Relaxed point defects in B3N3H2C4 (R3m)

Each is one defect in a periodic cell, named by the atoms that it adds and removes. Nearby atoms may have rearranged, and its site needn't be the most stable one. Unless it was free, the lattice is the bulk crystal's, which may come from another functional.

H in place of one C atom (B36C47H25N36, charge +2, atomic moments summing to 0.6 μB), loosely relaxed in r2SCAN+rVV10:
144
Lattice="7.5196 4.3415 0 7.5196 -4.3415 0 3.7598 -0.7236 -16.5244" pbc="T T T"
N 10.029 -4.291 -16.513
N 12.535 -4.291 -16.513
B 8.776 -3.566 -16.511
B 11.283 -3.567 -16.512
B 13.789 -3.566 -16.511
N 6.269 -2.121 -16.511
N 8.776 -2.121 -16.511
N 11.282 -2.121 -16.514
N 13.789 -2.121 -16.513
N 16.296 -2.121 -16.512
B 5.016 -1.396 -16.511
B 7.523 -1.396 -16.51
B 10.03 -1.395 -16.511
B 12.536 -1.396 -16.512
B 15.042 -1.396 -16.512
B 17.549 -1.396 -16.512
N 7.523 0.05 -16.511
N 12.536 0.05 -16.512
N 15.042 0.05 -16.512
N 10.029 0.05 -16.512
B 8.776 0.775 -16.511
B 11.283 0.775 -16.511
B 13.789 0.775 -16.511
N 11.283 2.221 -16.512
B 10.028 -4.357 -13.202
N 8.775 -3.631 -13.177
N 11.281 -3.631 -13.187
B 6.268 -2.186 -13.192
B 8.776 -2.186 -13.192
B 11.282 -2.186 -13.201
B 13.787 -2.185 -13.202
N 5.015 -1.46 -13.175
N 7.522 -1.46 -13.162
N 10.028 -1.459 -13.175
N 12.534 -1.46 -13.187
N 15.041 -1.461 -13.188
B 5.014 -0.014 -13.2
B 7.521 -0.014 -13.192
B 10.029 -0.014 -13.2
B 12.535 -0.015 -13.202
B 15.041 -0.016 -13.202
N 6.268 0.711 -13.177
N 8.775 0.71 -13.176
N 11.282 0.711 -13.187
N 13.789 0.711 -13.177
B 8.775 2.156 -13.201
B 11.281 2.156 -13.201
N 10.028 2.881 -13.187
H 7.519 -3.085 -10.696
H 10.044 -2.911 -10.653
H 6.135 -0.642 -10.675
H 8.902 -0.643 -10.677
H 12.513 1.432 -10.652
H 12.543 -2.903 -10.639
H 3.76 -0.735 -10.646
H 11.278 -0.734 -10.647
H 13.781 -0.736 -10.644
H 16.294 -0.737 -10.644
H 10.013 1.439 -10.639
H 7.517 1.451 -10.639
C 7.519 -2.933 -9.592
C 6.25 -0.719 -9.567
C 8.787 -0.72 -9.569
C 10.033 -2.907 -9.549
C 12.537 -2.904 -9.536
C 3.761 -0.734 -9.543
C 11.277 -0.734 -9.543
C 13.783 -0.733 -9.541
C 16.293 -0.734 -9.541
C 7.518 1.445 -9.535
C 10.019 1.438 -9.535
C 12.524 1.435 -9.549
C 7.519 -1.467 -9.447
C 8.784 -3.625 -9.061
C 5.013 -1.465 -9.057
C 10.025 -1.466 -9.059
C 13.773 0.718 -9.061
C 11.286 -3.629 -9.048
C 12.53 -1.454 -9.048
C 15.038 -1.449 -9.042
C 6.276 0.724 -9.034
C 8.76 0.723 -9.036
C 11.271 0.713 -9.049
C 10.027 2.887 -9.049
C 8.764 -3.613 -7.51
C 5.034 -1.443 -7.507
C 10.003 -1.443 -7.509
C 12.529 -1.441 -7.503
C 3.77 0.714 -7.495
C 6.267 0.734 -7.48
C 8.77 0.733 -7.482
C 11.265 0.714 -7.496
C 13.795 0.73 -7.509
C 7.518 2.905 -7.489
C 10.028 2.898 -7.503
H 7.516 -0.98 -7.197
C 11.295 -2.195 -6.984
C 2.539 -0.019 -6.99
C 5.026 -0.008 -6.985
C 10.009 -0.009 -6.986
C 12.496 -0.017 -6.99
C 15.038 0.005 -6.987
C 11.258 2.145 -6.983
C 6.257 2.179 -6.99
C 8.778 2.177 -6.989
C 6.078 -2.291 -6.938
C 8.959 -2.291 -6.94
C 7.518 0.098 -6.922
H 11.29 -2.181 -5.882
H 6.342 -2.142 -5.886
H 8.693 -2.141 -5.889
H 2.524 -0.021 -5.888
H 5.017 -0.016 -5.882
H 10.018 -0.017 -5.883
H 12.512 -0.019 -5.888
H 15.039 0.015 -5.885
H 6.249 2.182 -5.886
H 8.786 2.179 -5.886
H 11.264 2.159 -5.881
H 7.518 0.134 -5.821
B 8.768 -3.642 -3.311
N 7.515 -2.915 -3.344
N 10.021 -2.915 -3.332
B 5.006 -1.469 -3.307
B 7.515 -1.469 -3.312
B 10.023 -1.469 -3.307
B 12.528 -1.471 -3.3
N 3.754 -0.744 -3.322
N 6.261 -0.746 -3.332
N 8.769 -0.745 -3.332
N 11.276 -0.744 -3.322
N 13.781 -0.745 -3.322
B 3.755 0.701 -3.304
B 6.261 0.701 -3.301
B 8.768 0.701 -3.301
B 11.274 0.702 -3.304
B 13.78 0.7 -3.311
N 5.009 1.425 -3.319
N 7.515 1.425 -3.316
N 10.021 1.426 -3.318
N 12.528 1.427 -3.332
B 7.514 2.87 -3.3
B 10.02 2.872 -3.3
N 8.767 3.597 -3.322

H in place of one B atom (B35C48H25N36, charge -2), loosely relaxed in r2SCAN+rVV10:
144
Lattice="7.5196 4.3415 0 7.5196 -4.3415 0 3.7598 -0.7236 -16.5244" pbc="T T T"
N 10.028 -4.316 -16.514
B 11.292 -3.611 -16.481
N 13.783 -2.13 -16.457
B 12.529 -1.416 -16.516
B 15.034 -1.388 -16.51
B 17.546 -1.416 -16.518
N 12.524 0.026 -16.521
N 15.036 0.076 -16.502
N 11.267 2.186 -16.471
B 13.786 -3.591 -16.416
N 5.015 0 -16.303
B 13.76 0.773 -16.239
B 5.001 -1.469 -16.146
N 13.643 2.096 -15.66
B 6.313 -2.179 -14.026
N 7.598 -1.441 -13.592
N 5.065 -1.437 -13.471
N 13.855 0.703 -13.505
B 8.819 -2.157 -13.411
B 7.588 -0.023 -13.42
B 12.615 0.004 -13.362
B 15.09 0.003 -13.37
B 10.081 -4.336 -13.27
N 8.834 -3.613 -13.341
B 13.85 -2.182 -13.279
N 10.089 -1.443 -13.272
B 5.073 -0.016 -13.347
B 10.097 0.003 -13.303
N 6.333 0.719 -13.34
N 8.839 0.722 -13.28
N 11.348 0.726 -13.331
B 8.838 2.168 -13.253
B 11.358 2.183 -13.344
N 11.34 -3.616 -13.224
B 11.34 -2.17 -13.243
N 15.103 -1.451 -13.249
N 12.598 -1.449 -13.237
N 10.089 2.898 -13.231
H 7.517 -2.903 -10.649
H 10.026 -2.904 -10.646
H 12.533 -2.905 -10.645
H 3.761 -0.734 -10.645
H 6.266 -0.737 -10.649
H 8.772 -0.734 -10.648
H 11.28 -0.733 -10.646
H 13.786 -0.732 -10.646
H 16.292 -0.733 -10.645
H 7.52 1.436 -10.646
H 10.027 1.438 -10.646
H 12.536 1.44 -10.648
C 7.519 -2.904 -9.544
C 10.026 -2.905 -9.541
C 12.533 -2.905 -9.541
C 3.761 -0.734 -9.541
C 6.267 -0.734 -9.544
C 8.773 -0.734 -9.543
C 11.279 -0.734 -9.541
C 13.786 -0.733 -9.541
C 16.293 -0.734 -9.541
C 7.52 1.437 -9.541
C 10.026 1.437 -9.541
C 12.533 1.437 -9.542
C 8.773 -3.626 -9.051
C 5.014 -1.456 -9.05
C 7.52 -1.456 -9.051
C 10.026 -1.456 -9.051
C 12.533 -1.456 -9.05
C 15.04 -1.456 -9.05
C 6.267 0.714 -9.051
C 8.773 0.714 -9.051
C 11.28 0.715 -9.05
C 13.786 0.715 -9.051
C 11.28 -3.627 -9.05
C 10.027 2.885 -9.05
C 8.774 -3.626 -7.495
C 5.013 -1.455 -7.495
C 7.52 -1.455 -7.496
C 10.027 -1.455 -7.495
C 12.533 -1.456 -7.495
C 3.76 0.715 -7.495
C 6.266 0.715 -7.495
C 8.773 0.716 -7.496
C 11.28 0.716 -7.495
C 13.786 0.716 -7.495
C 7.52 2.886 -7.495
C 10.027 2.886 -7.494
C 6.266 -2.177 -7.004
C 8.773 -2.178 -7.005
C 11.28 -2.178 -7.004
C 2.507 -0.007 -7.003
C 5.014 -0.007 -7.003
C 7.52 -0.007 -7.005
C 10.027 -0.007 -7.005
C 12.533 -0.007 -7.005
C 15.04 -0.007 -7.005
C 6.267 2.164 -7.004
C 8.774 2.164 -7.004
C 11.28 2.164 -7.002
H 6.264 -2.176 -5.899
H 8.773 -2.178 -5.9
H 11.28 -2.179 -5.899
H 2.507 -0.007 -5.898
H 5.014 -0.011 -5.897
H 7.52 -0.008 -5.9
H 10.027 -0.007 -5.9
H 12.533 -0.007 -5.9
H 15.039 -0.007 -5.9
H 6.267 2.162 -5.9
H 8.774 2.164 -5.899
H 11.283 2.165 -5.897
B 9.965 -1.463 -3.251
N 8.712 -0.737 -3.27
N 11.22 -0.741 -3.252
N 13.722 -0.741 -3.263
N 7.46 1.434 -3.28
B 7.46 2.88 -3.26
B 8.702 -3.63 -3.202
N 7.452 -2.905 -3.164
N 9.96 -2.909 -3.229
B 12.469 -1.476 -3.225
B 7.441 -1.449 -3.151
B 6.208 0.689 -3.154
B 8.717 0.713 -3.233
N 4.949 1.424 -3.168
N 9.964 1.437 -3.163
N 8.711 3.607 -3.236
B 3.69 0.687 -3.089
B 11.228 0.714 -3.129
B 13.706 0.712 -3.132
B 9.98 2.892 -3.093
N 6.212 -0.731 -3.022
N 12.466 1.41 -2.984
N 3.682 -0.731 -2.918
B 4.96 -1.47 -2.466
N 5.144 -1.518 -0.825
B 6.276 -0.742 -0.354
B 5.029 -2.844 -0.251
N 6.26 0.727 -0.204
B 5.01 1.483 -0.105
N 7.53 -1.435 -0.044
N 12.529 -1.4 -0.046
H 3.78 -0.203 -0.04
N 3.76 0.825 -0.017
B 7.502 1.457 -0.031

H in place of one B atom (B35C48H25N36, charge -1, atomic moments summing to 0.7 μB), loosely relaxed in r2SCAN+rVV10:
144
Lattice="7.5196 4.3415 0 7.5196 -4.3415 0 3.7598 -0.7236 -16.5244" pbc="T T T"
B 11.3 -3.593 -16.521
N 13.783 -2.114 -16.473
B 12.533 -1.404 -16.523
B 15.041 -1.388 -16.513
B 17.551 -1.403 -16.506
N 12.524 0.037 -16.483
N 15.042 0.074 -16.511
B 11.264 0.749 -16.511
B 13.794 -3.568 -16.441
N 5.024 0.019 -16.356
N 11.276 2.201 -16.429
B 13.776 0.762 -16.261
B 5.006 -1.433 -16.181
N 13.671 2.109 -15.708
B 6.317 -2.181 -13.993
N 7.596 -1.446 -13.61
N 5.056 -1.445 -13.513
N 13.845 0.695 -13.543
N 8.828 -3.621 -13.372
B 8.819 -2.167 -13.429
B 5.068 -0.02 -13.376
B 7.584 -0.024 -13.436
B 12.605 -0.005 -13.382
B 15.087 -0.005 -13.396
N 6.326 0.712 -13.369
B 11.347 2.173 -13.367
B 10.076 -4.343 -13.293
N 11.336 -3.624 -13.256
B 11.335 -2.178 -13.263
B 13.845 -2.188 -13.3
N 10.084 -1.45 -13.293
N 12.592 -1.456 -13.263
N 15.096 -1.456 -13.274
B 10.089 -0.004 -13.316
N 8.833 0.717 -13.298
N 11.342 0.719 -13.35
B 8.831 2.162 -13.269
N 10.083 2.891 -13.257
H 7.517 -2.901 -10.646
H 10.026 -2.902 -10.643
H 12.533 -2.903 -10.642
H 3.761 -0.732 -10.643
H 6.266 -0.735 -10.646
H 8.773 -0.732 -10.644
H 11.28 -0.731 -10.643
H 13.786 -0.731 -10.643
H 16.293 -0.732 -10.643
H 7.52 1.438 -10.643
H 10.027 1.44 -10.643
H 12.536 1.441 -10.645
C 7.52 -2.902 -9.54
C 10.026 -2.903 -9.538
C 12.533 -2.903 -9.538
C 3.761 -0.732 -9.538
C 6.266 -0.732 -9.54
C 8.773 -0.732 -9.539
C 11.28 -0.731 -9.538
C 13.786 -0.731 -9.538
C 16.293 -0.732 -9.538
C 7.52 1.439 -9.538
C 10.027 1.439 -9.538
C 12.533 1.439 -9.539
C 8.773 -3.627 -9.048
C 11.28 -3.627 -9.047
C 5.014 -1.457 -9.047
C 7.519 -1.457 -9.049
C 10.026 -1.457 -9.048
C 12.533 -1.456 -9.048
C 15.04 -1.456 -9.048
C 6.266 0.713 -9.048
C 8.773 0.714 -9.048
C 11.28 0.715 -9.048
C 13.786 0.715 -9.048
C 10.027 2.885 -9.047
C 8.773 -3.626 -7.494
C 5.013 -1.456 -7.494
C 7.52 -1.456 -7.495
C 10.027 -1.455 -7.495
C 12.533 -1.456 -7.494
C 3.76 0.715 -7.494
C 6.266 0.715 -7.494
C 8.773 0.715 -7.494
C 11.28 0.716 -7.494
C 13.786 0.716 -7.494
C 7.52 2.886 -7.494
C 10.027 2.886 -7.493
C 6.266 -2.18 -7.003
C 8.773 -2.18 -7.004
C 11.28 -2.18 -7.004
C 2.507 -0.01 -7.003
C 5.013 -0.01 -7.002
C 7.52 -0.01 -7.004
C 10.027 -0.009 -7.004
C 12.533 -0.009 -7.004
C 15.039 -0.009 -7.004
C 6.267 2.161 -7.004
C 8.773 2.161 -7.004
C 11.28 2.161 -7.002
H 6.264 -2.179 -5.897
H 8.772 -2.18 -5.899
H 11.28 -2.181 -5.899
H 2.507 -0.009 -5.898
H 5.014 -0.013 -5.897
H 7.52 -0.01 -5.899
H 10.027 -0.009 -5.899
H 12.533 -0.009 -5.899
H 15.039 -0.009 -5.899
H 6.267 2.16 -5.899
H 8.774 2.161 -5.899
H 11.282 2.162 -5.896
N 8.713 -0.74 -3.251
N 7.459 1.426 -3.254
B 8.706 -3.634 -3.19
N 7.453 -2.912 -3.153
N 9.963 -2.914 -3.21
B 9.965 -1.468 -3.238
B 12.471 -1.479 -3.208
N 11.22 -0.745 -3.232
N 13.724 -0.747 -3.245
B 8.719 0.708 -3.215
B 7.46 2.872 -3.244
N 8.71 3.603 -3.214
B 7.448 -1.458 -3.14
B 3.692 0.686 -3.072
B 6.207 0.688 -3.135
B 11.228 0.706 -3.11
B 13.709 0.704 -3.122
N 4.95 1.421 -3.142
N 9.967 1.431 -3.137
B 9.975 2.885 -3.079
N 6.218 -0.738 -2.996
N 12.469 1.406 -2.959
N 3.679 -0.736 -2.898
B 4.957 -1.47 -2.509
N 5.134 -1.511 -0.794
B 6.279 -0.71 -0.329
B 5.028 -2.856 -0.242
N 6.261 0.742 -0.155
N 7.528 -1.418 -0.08
B 5.011 1.499 -0.077
N 6.279 -3.581 -0.018
N 12.539 -1.389 -0.03
H 3.767 -0.184 -0.021
N 3.762 0.839 -0.008

H in place of one N atom (B36C48H25N35, charge +2), loosely relaxed in r2SCAN+rVV10:
144
Lattice="7.5196 4.3415 0 7.5196 -4.3415 0 3.7598 -0.7236 -16.5244" pbc="T T T"
N 10.038 -4.288 -16.511
N 12.544 -4.287 -16.498
B 8.785 -3.568 -16.516
B 13.797 -3.562 -16.516
N 6.278 -2.116 -16.471
N 8.785 -2.117 -16.45
N 11.292 -2.116 -16.509
N 13.798 -2.117 -16.502
N 16.304 -2.118 -16.502
B 5.022 -1.39 -16.518
B 7.529 -1.389 -16.496
B 10.043 -1.39 -16.514
N 7.531 0.054 -16.477
N 10.039 0.054 -16.496
N 12.546 0.055 -16.505
N 15.051 0.053 -16.498
B 8.786 0.778 -16.515
B 13.798 0.777 -16.517
N 11.291 2.225 -16.506
B 8.889 -2.29 -13.502
B 10.039 -4.384 -13.352
N 8.768 -3.664 -13.406
B 6.158 -2.259 -13.357
H 7.504 -1.555 -13.412
N 10.004 -1.458 -13.393
N 11.266 -3.63 -13.333
B 11.281 -2.191 -13.345
B 13.768 -2.16 -13.275
N 5.026 -1.451 -13.328
N 12.518 -1.454 -13.304
N 15.032 -1.466 -13.284
B 4.986 -0.003 -13.298
B 10.028 -0.015 -13.313
B 12.509 -0.026 -13.316
B 15.036 -0.04 -13.347
N 11.274 0.709 -13.308
N 13.792 0.702 -13.322
B 11.267 2.144 -13.313
B 8.77 2.169 -13.277
N 10.029 2.87 -13.303
N 6.233 0.723 -13.228
N 8.778 0.704 -13.223
B 7.497 0.174 -13.121
H 7.52 -2.89 -10.634
H 10.026 -2.895 -10.633
H 12.531 -2.894 -10.633
H 3.757 -0.723 -10.633
H 6.274 -0.727 -10.633
H 8.764 -0.728 -10.633
H 11.28 -0.725 -10.633
H 13.786 -0.724 -10.632
H 16.292 -0.722 -10.632
H 7.519 1.449 -10.63
H 10.027 1.447 -10.632
H 12.53 1.444 -10.634
C 7.519 -2.893 -9.522
C 10.026 -2.895 -9.523
C 12.533 -2.895 -9.524
C 3.76 -0.724 -9.524
C 6.268 -0.724 -9.521
C 8.772 -0.725 -9.521
C 11.279 -0.724 -9.524
C 13.786 -0.723 -9.523
C 16.292 -0.723 -9.523
C 7.52 1.447 -9.521
C 10.026 1.447 -9.523
C 12.532 1.447 -9.524
C 8.772 -3.621 -9.035
C 11.279 -3.622 -9.036
C 5.012 -1.452 -9.037
C 7.519 -1.452 -9.032
C 10.025 -1.452 -9.035
C 12.532 -1.451 -9.036
C 15.039 -1.45 -9.035
C 6.266 0.719 -9.035
C 8.771 0.719 -9.034
C 11.278 0.719 -9.035
C 13.785 0.72 -9.036
C 10.025 2.89 -9.036
C 8.773 -3.62 -7.483
C 5.013 -1.449 -7.484
C 7.52 -1.449 -7.479
C 10.027 -1.449 -7.482
C 12.533 -1.449 -7.484
C 3.759 0.722 -7.484
C 6.266 0.723 -7.482
C 8.774 0.723 -7.482
C 11.279 0.722 -7.484
C 13.785 0.721 -7.483
C 7.519 2.894 -7.483
C 10.026 2.893 -7.484
C 6.264 -2.179 -6.992
C 8.772 -2.179 -6.992
C 11.279 -2.178 -6.992
C 2.506 -0.008 -6.992
C 5.012 -0.007 -6.993
C 7.519 -0.006 -6.992
C 10.025 -0.008 -6.992
C 12.531 -0.007 -6.992
C 15.039 -0.007 -6.992
C 6.266 2.164 -6.992
C 8.772 2.164 -6.991
C 11.278 2.163 -6.992
H 6.263 -2.179 -5.888
H 8.774 -2.179 -5.888
H 11.28 -2.178 -5.888
H 2.506 -0.007 -5.888
H 5.012 -0.008 -5.889
H 7.52 -0.005 -5.888
H 10.027 -0.007 -5.888
H 12.531 -0.007 -5.888
H 15.038 -0.006 -5.888
H 6.266 2.165 -5.888
H 8.773 2.165 -5.887
H 11.28 2.164 -5.889
B 8.769 -3.64 -3.237
N 7.516 -2.915 -3.234
N 10.023 -2.915 -3.232
B 5.01 -1.469 -3.234
B 7.516 -1.469 -3.237
B 10.021 -1.469 -3.237
B 12.529 -1.469 -3.237
N 3.757 -0.745 -3.226
N 6.263 -0.743 -3.231
N 8.769 -0.744 -3.235
N 11.275 -0.745 -3.234
N 13.782 -0.744 -3.234
B 3.756 0.702 -3.234
B 6.262 0.703 -3.236
B 8.769 0.702 -3.237
B 11.276 0.701 -3.236
B 13.782 0.702 -3.237
N 5.009 1.427 -3.231
N 7.516 1.427 -3.233
N 10.023 1.426 -3.232
N 12.529 1.426 -3.231
B 7.516 2.873 -3.237
B 10.023 2.872 -3.234
N 8.77 3.597 -3.231
B 7.531 -2.839 -0.007
B 8.787 -0.668 -0.005
B 11.292 -0.671 -0.001
B 13.798 -0.67 -0.007
B 7.533 1.503 -0.002

H in place of one N atom (B36C48H25N35, charge -2), loosely relaxed in r2SCAN+rVV10:
144
Lattice="7.5196 4.3415 0 7.5196 -4.3415 0 3.7598 -0.7236 -16.5244" pbc="T T T"
N 16.659 -0.601 -16.464
B 9.171 2.299 -16.507
B 10.345 -4.074 -16.277
H 10.421 -3.742 -15.009
B 10.387 -3.949 -13.576
N 10.383 3.263 -13.356
N 9.115 -3.23 -13.278
N 11.653 -3.229 -13.251
B 9.125 -1.798 -13.262
B 11.644 -1.798 -13.255
N 5.369 -1.065 -13.254
N 10.385 -1.068 -13.265
N 15.396 -1.066 -13.257
B 5.366 0.388 -13.251
B 10.384 0.374 -13.267
B 15.401 0.386 -13.261
B 9.138 2.553 -13.299
B 11.628 2.552 -13.296
B 6.618 -1.787 -13.241
B 14.147 -1.788 -13.239
N 7.874 -1.063 -13.217
N 12.893 -1.062 -13.211
B 7.877 0.381 -13.235
B 12.891 0.382 -13.234
N 6.628 1.107 -13.217
N 9.131 1.102 -13.248
N 11.637 1.102 -13.242
N 14.141 1.108 -13.222
H 7.602 -2.829 -10.63
H 10.108 -2.832 -10.631
H 12.612 -2.829 -10.629
H 3.838 -0.655 -10.631
H 6.346 -0.657 -10.63
H 8.854 -0.658 -10.629
H 11.36 -0.659 -10.629
H 13.867 -0.658 -10.628
H 16.375 -0.656 -10.629
H 7.6 1.514 -10.628
H 10.106 1.514 -10.629
H 12.613 1.514 -10.629
C 7.601 -2.829 -9.524
C 10.108 -2.829 -9.526
C 12.614 -2.829 -9.524
C 3.841 -0.658 -9.525
C 6.348 -0.658 -9.524
C 8.854 -0.658 -9.524
C 11.36 -0.659 -9.523
C 13.868 -0.658 -9.523
C 16.375 -0.657 -9.524
C 7.601 1.513 -9.523
C 10.108 1.513 -9.523
C 12.614 1.513 -9.524
C 8.855 -3.55 -9.033
C 11.361 -3.552 -9.034
C 5.095 -1.38 -9.034
C 7.601 -1.381 -9.033
C 10.107 -1.381 -9.034
C 12.615 -1.38 -9.034
C 15.122 -1.38 -9.034
C 6.348 0.79 -9.033
C 8.854 0.79 -9.033
C 11.361 0.79 -9.034
C 13.868 0.791 -9.034
C 10.108 2.961 -9.034
C 8.854 -3.55 -7.479
C 5.095 -1.38 -7.48
C 7.601 -1.38 -7.479
C 10.108 -1.381 -7.479
C 12.614 -1.38 -7.48
C 3.841 0.79 -7.48
C 6.348 0.79 -7.479
C 8.854 0.79 -7.479
C 11.361 0.79 -7.479
C 13.868 0.792 -7.479
C 7.601 2.961 -7.479
C 10.108 2.961 -7.48
C 6.348 -2.102 -6.988
C 8.854 -2.102 -6.987
C 11.361 -2.104 -6.989
C 2.588 0.068 -6.989
C 5.095 0.068 -6.989
C 7.602 0.068 -6.987
C 10.108 0.067 -6.989
C 12.615 0.068 -6.99
C 15.121 0.068 -6.989
C 6.348 2.238 -6.989
C 8.854 2.239 -6.989
C 11.362 2.239 -6.99
H 6.352 -2.101 -5.884
H 8.849 -2.101 -5.883
H 11.359 -2.104 -5.886
H 2.587 0.068 -5.886
H 5.095 0.066 -5.885
H 7.601 0.061 -5.883
H 10.106 0.066 -5.885
H 12.615 0.068 -5.887
H 15.12 0.07 -5.885
H 6.348 2.236 -5.886
H 8.854 2.237 -5.886
H 11.362 2.238 -5.886
B 12.778 -1.388 -3.353
N 4.006 -0.658 -3.362
N 11.529 -0.657 -3.355
N 14.033 -0.67 -3.357
N 5.258 1.508 -3.358
N 10.279 1.51 -3.356
B 10.275 2.955 -3.361
N 9.02 3.673 -3.369
B 8.999 -3.554 -3.263
N 10.27 -2.831 -3.298
B 10.259 -1.374 -3.259
B 3.996 0.79 -3.333
B 9.026 0.764 -3.251
B 11.539 0.791 -3.314
N 7.767 1.503 -3.277
N 12.786 1.511 -3.262
B 7.766 2.942 -3.326
B 5.275 -1.373 -3.243
B 6.507 0.76 -3.248
B 14.053 0.784 -3.238
N 7.766 -2.856 -3.136
N 6.498 -0.656 -3.12
N 9.036 -0.655 -3.133
B 7.757 -1.401 -2.609
B 8.048 -1.236 -0.859
N 9.173 -2.047 -0.263
N 7.928 0.135 -0.259
B 5.486 -1.454 -0.07
B 10.415 -1.351 -0.097
N 2.909 0.116 -0.052
N 10.41 0.108 -0.071
B 6.689 0.831 -0.107
B 1.638 0.865 -0.127
B 9.158 0.855 -0.101
N 4.168 -2.072 -0.036
B 2.913 -1.325 -0.035
N 5.458 0.036 -0.032
N 0.364 0.192 -0.037
B 4.188 0.8 -0.04
B 11.653 0.816 -0.016
N 4.167 2.261 -0.013
N 6.665 2.292 0
N 9.163 2.314 -0.022
B 7.899 3.075 -0.027

H in place of one N atom (B36C48H25N35, charge -4), loosely relaxed in r2SCAN+rVV10:
144
Lattice="7.5196 4.3415 0 7.5196 -4.3415 0 3.7598 -0.7236 -16.5244" pbc="T T T"
B 12.837 -4.15 -16.486
B 6.626 -1.996 -16.505
N 6.593 -0.542 -16.475
N 10.35 1.646 -16.519
N 12.866 1.634 -16.476
B 14.061 -2.002 -16.392
N 9.113 -0.533 -16.419
N 14.103 -0.544 -16.405
B 7.861 0.174 -16.438
B 10.354 0.198 -16.398
B 12.835 0.175 -16.39
N 7.827 1.63 -16.43
N 12.814 -2.72 -16.296
N 11.589 -0.524 -16.26
B 11.534 -1.99 -15.809
B 11.316 -2.166 -14.011
N 11.322 -3.634 -13.468
N 10.056 -1.435 -13.436
N 12.582 -1.439 -13.416
B 10.089 -4.329 -13.343
N 8.817 -3.613 -13.294
B 8.835 -2.153 -13.327
B 13.807 -2.153 -13.289
B 5.032 0.011 -13.31
B 10.06 -0.022 -13.292
B 12.579 -0.022 -13.294
B 6.307 -2.168 -13.184
N 5.051 -1.447 -13.165
N 7.561 -1.444 -13.168
N 15.083 -1.441 -13.171
B 7.548 0.004 -13.201
B 15.092 0.007 -13.243
N 6.305 0.729 -13.232
N 11.32 0.723 -13.237
N 13.831 0.728 -13.176
B 8.814 2.173 -13.179
B 11.317 2.161 -13.214
N 10.067 2.897 -13.178
N 8.809 0.726 -13.145
H 7.698 -2.809 -10.63
H 10.208 -2.809 -10.633
H 12.705 -2.807 -10.631
H 3.935 -0.637 -10.63
H 6.442 -0.638 -10.629
H 8.951 -0.642 -10.63
H 11.458 -0.645 -10.632
H 13.959 -0.643 -10.631
H 16.471 -0.64 -10.63
H 7.693 1.532 -10.628
H 10.203 1.531 -10.629
H 12.708 1.53 -10.63
C 7.697 -2.811 -9.526
C 10.204 -2.811 -9.528
C 12.708 -2.811 -9.526
C 3.936 -0.641 -9.525
C 6.443 -0.639 -9.525
C 8.95 -0.641 -9.526
C 11.457 -0.642 -9.527
C 13.962 -0.64 -9.526
C 16.468 -0.64 -9.526
C 7.696 1.53 -9.525
C 10.204 1.531 -9.525
C 12.709 1.531 -9.526
C 8.951 -3.533 -9.033
C 11.456 -3.534 -9.032
C 5.19 -1.362 -9.033
C 7.696 -1.363 -9.033
C 10.203 -1.363 -9.033
C 12.71 -1.363 -9.032
C 15.215 -1.363 -9.032
C 6.442 0.809 -9.032
C 8.95 0.808 -9.033
C 11.457 0.807 -9.033
C 13.963 0.808 -9.033
C 10.202 2.979 -9.032
C 8.95 -3.532 -7.478
C 5.191 -1.362 -7.478
C 7.696 -1.362 -7.478
C 10.203 -1.362 -7.479
C 12.71 -1.361 -7.477
C 3.937 0.809 -7.477
C 6.444 0.809 -7.477
C 8.951 0.809 -7.479
C 11.458 0.81 -7.479
C 13.963 0.81 -7.479
C 7.697 2.98 -7.478
C 10.205 2.98 -7.477
C 6.444 -2.084 -6.982
C 8.95 -2.083 -6.984
C 11.457 -2.084 -6.985
C 2.684 0.087 -6.985
C 5.191 0.087 -6.984
C 7.698 0.086 -6.984
C 10.205 0.087 -6.986
C 12.711 0.088 -6.984
C 15.216 0.088 -6.984
C 6.444 2.258 -6.985
C 8.951 2.258 -6.986
C 11.459 2.258 -6.984
H 6.44 -2.089 -5.877
H 8.947 -2.085 -5.88
H 11.456 -2.084 -5.881
H 2.682 0.088 -5.881
H 5.192 0.08 -5.88
H 7.696 0.082 -5.881
H 10.204 0.086 -5.884
H 12.714 0.094 -5.88
H 15.211 0.091 -5.88
H 6.445 2.258 -5.882
H 8.949 2.257 -5.883
H 11.463 2.255 -5.88
N 10.398 -2.651 -3.354
N 9.156 -0.481 -3.41
B 9.154 0.969 -3.381
N 7.896 1.691 -3.392
N 10.398 1.695 -3.379
B 2.875 -1.195 -3.272
B 10.413 -1.203 -3.342
N 1.621 -0.477 -3.262
N 6.657 -0.483 -3.303
N 11.657 -0.486 -3.32
B 6.649 0.942 -3.321
B 4.129 0.957 -3.287
B 11.686 0.982 -3.273
N 5.392 1.681 -3.328
B 9.121 -3.358 -3.208
B 7.899 -1.22 -3.247
B 12.925 -1.206 -3.224
N 4.121 -0.474 -3.225
B 7.872 3.143 -3.226
N 5.377 -2.671 -3.146
N 7.905 -2.641 -3.08
N 14.159 -0.505 -3.074
B 5.39 -1.22 -2.921
B 6.618 -3.363 -2.546
H 5.606 -1.229 -1.544
B 6.576 -3.476 -0.719
B 5.445 -1.292 -0.235
N 12.841 0.178 -0.194
N 7.843 -4.143 -0.147
N 4.116 -2 -0.019
B 12.845 -1.244 -0.029
B 11.605 0.897 -0.042
B 7.849 3.111 -0.025
